Relaxed surfaces of TaW7 (Im-3m)

Miller indices refer to the conventional cell with roughly a = 6.4 Å. A slab's termination, or an adsorbate's site, needn't be the most stable one. Unless it was free, the lattice is the bulk crystal's, which may come from another functional.

A (110) slab with Ta2W2 beyond the crystal's formula (Ta4W16), relaxed in r2SCAN:
20
Lattice="5.5092 0 0 -1.8364 5.1941 0 0 0 23.8964" pbc="T T F"
Ta 0.008 3.89 7.417
W 0.909 1.28 7.496
W 3.667 1.303 7.531
W 2.769 3.911 7.496
W 2.757 0.005 9.705
Ta 1.827 2.604 9.694
W 4.587 2.594 9.705
W -1.826 5.187 9.685
W 0.918 1.299 11.948
W 3.673 1.299 11.948
W 0 3.896 11.948
W 2.755 3.896 11.948
W 2.758 0.004 14.192
W 1.826 2.604 14.212
W 4.589 2.592 14.192
Ta -1.827 5.187 14.203
W 0.927 1.317 16.401
W 3.678 1.295 16.365
W 2.74 3.881 16.401
Ta -0.008 3.901 16.479

A (110) slab with Ta8W4 beyond the crystal's formula (Ta9W11), relaxed in r2SCAN:
20
Lattice="5.5092 0 0 -1.8364 5.1941 0 0 0 23.8964" pbc="T T F"
Ta 0 0 7.448
Ta 2.755 0 7.44
Ta -0.918 2.597 7.44
Ta 1.836 2.597 7.439
W 0.914 1.293 9.699
W 3.669 1.301 9.715
W 0.004 3.893 9.715
W 2.759 3.902 9.699
W 0 0 11.948
W 2.755 0 11.948
W -0.918 2.597 11.948
Ta 1.836 2.597 11.948
W 0.914 1.293 14.197
W 3.669 1.301 14.181
W 0.004 3.893 14.181
W 2.759 3.902 14.197
Ta 0 0 16.448
Ta 2.755 0 16.457
Ta -0.918 2.597 16.457
Ta 1.836 2.597 16.458

A (110) slab with Ta7W5 beyond the crystal's formula (Ta8W12), relaxed in r2SCAN:
20
Lattice="5.5092 0 0 -1.8364 5.1941 0 0 0 23.8964" pbc="T T F"
Ta 3.664 1.304 7.436
Ta 0.008 3.889 7.436
Ta 2.77 3.918 7.387
W 0.9 1.273 7.497
W 0.002 0.003 9.697
Ta 1.834 2.593 9.703
W 4.582 2.606 9.714
W 0.929 5.188 9.714
W 0.918 1.299 11.948
W 3.673 1.299 11.948
W 0 3.896 11.948
W 2.755 3.896 11.948
Ta 0.003 0.004 14.193
W 1.834 2.594 14.2
W 4.58 2.603 14.182
W 0.927 5.186 14.182
W 0.936 1.324 16.399
Ta 3.682 1.293 16.46
Ta -0.008 3.902 16.46
Ta 2.739 3.873 16.509

A (110) slab with W12 beyond the crystal's formula (TaW19), relaxed in r2SCAN:
20
Lattice="5.5092 0 0 -1.8364 5.1941 0 0 0 23.8964" pbc="T T F"
W 0 0 7.544
W 2.755 0 7.536
W -0.918 2.597 7.536
W 1.836 2.597 7.538
W 0.915 1.293 9.682
W 3.671 1.3 9.695
W 0.002 3.894 9.695
W 2.758 3.901 9.682
W 0 0 11.948
W 2.755 0 11.948
W -0.918 2.597 11.948
Ta 1.836 2.597 11.948
W 0.915 1.293 14.214
W 3.671 1.3 14.201
W 0.002 3.894 14.201
W 2.758 3.901 14.214
W 0 0 16.352
W 2.755 0 16.361
W -0.918 2.597 16.361
W 1.836 2.597 16.358

A (110) slab with W4 beyond the crystal's formula (Ta2W18), relaxed in r2SCAN:
20
Lattice="5.5092 0 0 -1.8364 5.1941 0 0 0 23.8964" pbc="T T F"
W 0.909 1.285 7.495
W 3.669 1.301 7.531
W 0.003 3.893 7.531
W 2.764 3.909 7.495
W 0 0 9.689
W 2.755 0 9.692
W -0.918 2.597 9.692
Ta 1.836 2.597 9.698
W 0.918 1.299 11.948
W 3.673 1.299 11.948
W 0 3.896 11.948
W 2.755 3.896 11.948
Ta 0 0 14.198
W 2.755 0 14.205
W -0.918 2.597 14.205
W 1.836 2.597 14.208
W 0.928 1.312 16.401
W 3.676 1.296 16.365
W -0.003 3.898 16.365
W 2.745 3.882 16.401

A (110) slab with Cl added as an adsorbate (ClTa4W28), relaxed in r2SCAN with the first 16 atoms held:
33
Lattice="3.6728 5.1941 0 -7.3456 5.1941 0 0 0 21.6473" pbc="T T F"
W -1.842 1.303 6.288
W 0.908 1.284 6.256
W -5.503 3.892 6.288
W -2.744 3.91 6.256
W 0.006 3.892 6.288
W 2.765 3.91 6.256
W -3.679 6.497 6.288
W -0.929 6.478 6.256
W 0 0 8.449
Ta -3.673 2.597 8.449
W -0.918 2.597 8.449
Ta 1.836 2.597 8.449
W -4.591 5.194 8.449
W -1.836 5.194 8.449
W 0.918 5.194 8.449
W -2.755 7.791 8.449
W -1.825 1.292 10.718
W 0.907 1.306 10.692
W -2.753 3.896 10.696
W -0.009 3.902 10.715
W -3.665 6.491 10.729
W -0.921 6.489 10.701
W -4.589 9.087 10.726
W -1.852 9.097 10.726
W -4.577 5.179 12.841
W -3.681 2.605 12.856
W -0.91 2.597 12.867
W 1.76 2.58 12.885
W 0.876 5.242 12.861
W -2.707 7.774 12.897
Ta 0.008 0.043 13.007
Ta -1.85 5.192 12.97
Cl -4.068 8.635 14.8

A (110) slab with Cl added as an adsorbate (ClTa4W28), relaxed in r2SCAN with the first 16 atoms held:
33
Lattice="3.6728 5.1941 0 -7.3456 5.1941 0 0 0 21.6473" pbc="T T F"
Ta 0 0 6.19
Ta -1.836 5.194 6.19
W -3.673 2.597 6.291
W -0.918 2.597 6.298
W 1.836 2.597 6.291
W -4.591 5.194 6.298
W 0.918 5.194 6.298
W -2.755 7.791 6.298
W -1.836 1.299 8.449
W 0.918 1.299 8.449
W -5.509 3.896 8.449
W -2.755 3.896 8.449
W 0 3.896 8.449
W 2.755 3.896 8.449
W -3.673 6.493 8.449
W -0.918 6.493 8.449
Ta -3.671 2.595 10.693
W -0.913 2.595 10.728
Ta 1.836 2.597 10.729
W -7.334 5.186 10.688
W -4.592 5.193 10.717
W -1.836 5.194 10.702
W 0.922 5.19 10.728
W -2.754 7.792 10.717
W -1.853 1.31 12.857
W -5.511 3.897 12.873
W -2.741 3.893 12.903
W -0.047 3.929 12.899
W -6.435 6.417 12.938
W -3.613 6.45 12.868
W -0.911 6.48 12.903
W -4.522 9.122 12.938
Cl 1.296 2.979 14.762

A (110) slab with Cl added as an adsorbate (ClTa4W28), relaxed in r2SCAN with the first 16 atoms held:
33
Lattice="3.6728 5.1941 0 -7.3456 5.1941 0 0 0 21.6473" pbc="T T F"
W -1.842 1.303 6.288
W 0.908 1.284 6.256
W -5.503 3.892 6.288
W -2.744 3.91 6.256
W 0.006 3.892 6.288
W 2.765 3.91 6.256
W -3.679 6.497 6.288
W -0.929 6.478 6.256
W 0 0 8.449
Ta -3.673 2.597 8.449
W -0.918 2.597 8.449
Ta 1.836 2.597 8.449
W -4.591 5.194 8.449
W -1.836 5.194 8.449
W 0.918 5.194 8.449
W -2.755 7.791 8.449
W -1.828 1.292 10.731
W 0.911 1.298 10.717
W -5.516 3.9 10.71
W -2.751 3.897 10.713
W -0.02 3.91 10.694
W 2.753 3.903 10.717
W -3.661 6.484 10.702
W -0.918 6.489 10.713
W -5.49 7.778 12.837
W -3.733 2.64 12.864
W -0.92 2.638 12.893
W -4.589 5.205 12.859
W 0.879 5.182 12.893
W -2.764 7.786 12.859
Ta -7.317 5.174 12.999
Ta -1.827 5.187 12.976
Cl -1.386 0.98 14.823

A (110) slab with Cl added as an adsorbate (ClTa4W28), relaxed in r2SCAN with the first 16 atoms held:
33
Lattice="3.6728 5.1941 0 -7.3456 5.1941 0 0 0 21.6473" pbc="T T F"
W -1.842 1.303 6.288
W 0.908 1.284 6.256
W -5.503 3.892 6.288
W -2.744 3.91 6.256
W 0.006 3.892 6.288
W 2.765 3.91 6.256
W -3.679 6.497 6.288
W -0.929 6.478 6.256
W 0 0 8.449
Ta -3.673 2.597 8.449
W -0.918 2.597 8.449
Ta 1.836 2.597 8.449
W -4.591 5.194 8.449
W -1.836 5.194 8.449
W 0.918 5.194 8.449
W -2.755 7.791 8.449
W -1.809 1.279 10.731
W 0.919 1.299 10.707
W -5.537 3.915 10.731
W -2.752 3.899 10.705
W -0.021 3.911 10.713
W 2.754 3.895 10.707
W -3.651 6.477 10.713
W -0.92 6.49 10.705
W -3.673 2.597 12.842
W 1.836 2.597 12.8
W -0.929 2.606 12.854
W -4.578 5.187 12.854
W 0.906 5.202 12.854
W -2.743 7.782 12.854
Ta -1.836 5.194 12.992
Ta 0 0 13.201
Cl 0 0 15.521
